Relaxed structures: Pnma SrGd2O4(001) on P42/nmc HfO2(100)

1 cell of SrGd2O4(001) on 2 of HfO2(100), with [010] along [010]; the film is strained by +3.3% and +2.5% in the plane and −1.3% along its normal. The learned potential PET-MAD placed the film on the substrate, for up to three pairs of terminations. DFT then relaxed up to 6 Å on each side of the interface, with the rest of the substrate held and the rest of the film rigid, and the same atoms of each slab alone.

The interface (16 Gd, 22 Hf, 76 O and 8 Sr atoms), relaxed in r2SCAN+rVV10:
122
Lattice="3.5642 0 0 0 10.3046 0 0 0 56" pbc="T T F"
O 1.782 0.911 7.044
O 1.782 6.063 7.044
O 1.781 3.343 7.109
O 1.781 8.495 7.109
Hf 3.564 2.046 7.384
Hf 3.564 7.199 7.384
Hf 1.782 4.676 8.649
Hf 1.782 9.829 8.649
O 0.001 0.693 8.896
O 3.563 3.313 8.943
O 0.001 5.846 8.896
O 3.563 8.465 8.943
O 1.78 4.135 10.709
O 1.78 9.288 10.709
O 1.782 1.568 10.865
Hf 0.002 2.522 10.875
O 1.782 6.72 10.865
Hf 0.002 7.675 10.875
Hf 1.782 0 12.548
O 0 1.038 12.548
O 0 3.615 12.548
Hf 1.782 5.152 12.548
O 0 6.191 12.548
O 0 8.767 12.548
O 1.782 1.538 14.331
Hf 0 2.576 14.331
O 1.782 4.114 14.331
O 1.782 6.69 14.331
Hf 0 7.729 14.331
O 1.782 9.266 14.331
Hf 1.782 0 16.113
O 0 1.038 16.113
O 0 3.615 16.113
Hf 1.782 5.152 16.113
O 0 6.191 16.113
O 0 8.767 16.113
O 1.782 1.538 17.895
Hf 0 2.576 17.895
O 1.782 4.114 17.895
O 1.782 6.69 17.895
Hf 0 7.729 17.895
O 1.782 9.266 17.895
Hf 1.782 0 19.677
O 0 1.038 19.677
O 0 3.615 19.677
Hf 1.782 5.152 19.677
O 0 6.191 19.677
O 0 8.767 19.677
O 1.782 1.564 21.406
Hf 0.001 2.554 21.414
O 1.782 6.702 21.422
Hf 0 7.676 21.379
O 1.782 9.263 21.444
O 1.782 4.148 21.521
O 0 0.879 23.206
O 0 8.655 23.214
O 3.563 3.499 23.287
O 0 6.032 23.367
Hf 1.782 10.048 23.35
Hf 1.782 4.887 23.515
Hf 0 2.191 24.863
Hf 0 7.514 24.901
O 1.782 1.084 25.021
O 1.783 8.828 25.017
O 1.781 3.605 25.157
O 1.782 6.321 25.218
O 3.563 2.002 26.938
O 3.564 7.854 26.996
Sr 1.795 10.034 27.263
Gd 1.78 3.333 27.536
Gd 1.781 6.472 27.605
O 3.563 4.939 27.716
O 0.009 10.213 29.169
O 1.781 3.241 29.674
O 1.785 6.929 29.72
Gd 1.78 1.11 30.533
Gd 0.003 8.212 30.494
Sr 3.563 4.525 30.773
O 1.785 9.361 31.491
O 0 1.728 31.707
O 0.002 7.058 32.469
O 1.782 4.268 32.917
Sr 0.001 9.797 33.264
Gd 0 2.861 33.696
Gd 1.784 6.468 33.697
O 1.783 1.387 34.088
O 1.785 8.499 34.762
O 3.564 6.008 35.3
O 0 2.816 35.972
Gd 1.784 1.34 36.365
Gd 0.001 8.039 36.363
Sr 1.782 4.712 36.797
O 0.002 10.238 37.142
O 1.784 7.446 37.592
O 1.783 2.297 38.382
O 0.003 5.086 38.838
Sr 1.784 9.861 39.178
Gd 0.001 2.886 39.612
Gd 1.785 6.493 39.611
O 0.002 7.969 40.004
O 0 0.854 40.675
O 1.786 3.345 41.213
O 1.785 6.54 41.886
Gd 1.784 1.315 42.277
Gd 0.002 8.014 42.28
Sr 0.003 4.643 42.713
O 1.783 9.421 43.057
O 0.001 1.909 43.505
O 0.002 7.058 44.298
O 1.781 4.204 44.748
Sr 0.001 9.713 45.173
Gd 1.784 6.457 45.449
Gd 3.562 2.891 45.508
O 1.782 1.366 45.892
O 1.784 8.423 46.474
O 3.564 5.794 46.925
O 3.562 2.796 47.895
Gd 1.783 1.088 47.993
Gd 3.564 7.88 48.163
Sr 1.781 4.747 48.325
O 0.001 10.158 48.302
O 1.783 6.993 49.069

The strained slab of Pnma SrGd2O4(001) alone (16 Gd, 32 O and 8 Sr atoms), relaxed in r2SCAN+rVV10:
56
Lattice="3.5642 0 0 0 10.3046 0 0 0 35.84" pbc="T T F"
O 1.78 1.799 6.789
O 3.562 4.981 7.486
Sr 1.78 9.88 7.539
Gd 3.562 2.718 7.712
Gd 1.78 6.235 7.824
O 3.562 7.944 7.932
O 3.562 0.599 8.952
O 1.78 3.272 9.417
O 1.78 6.472 9.959
Gd 3.563 8.052 10.348
Gd 1.78 1.273 10.453
Sr 3.562 4.603 10.734
O 1.78 9.323 11.124
O 3.562 1.75 11.683
O 3.563 7.061 12.373
O 1.78 4.27 12.821
Sr 3.562 9.8 13.168
Gd 3.562 2.864 13.6
Gd 1.781 6.47 13.602
O 1.781 1.389 13.992
O 1.782 8.502 14.666
O 3.561 6.01 15.204
O 3.561 2.818 15.876
Gd 1.781 1.343 16.269
Gd 3.562 8.041 16.267
Sr 1.779 4.714 16.701
O 3.563 10.24 17.046
O 1.781 7.449 17.496
O 1.78 2.3 18.286
O 0 5.089 18.742
Sr 1.781 9.864 19.082
Gd 3.562 2.889 19.516
Gd 1.782 6.496 19.515
O 3.563 7.971 19.908
O 3.562 0.856 20.579
O 1.783 3.347 21.117
O 1.782 6.542 21.79
Gd 1.782 1.318 22.181
Gd 3.563 8.017 22.184
Sr 0 4.645 22.617
O 1.78 9.423 22.961
O 3.563 1.911 23.409
O 3.563 7.061 24.202
O 1.778 4.207 24.652
Sr 3.563 9.715 25.078
Gd 3.559 2.893 25.412
Gd 1.781 6.459 25.354
O 1.78 1.368 25.796
O 1.781 8.425 26.378
O 3.561 5.796 26.829
O 3.559 2.798 27.799
Gd 1.78 1.091 27.897
Gd 3.561 7.882 28.067
Sr 1.778 4.749 28.229
O 3.563 10.161 28.206
O 1.78 6.995 28.973
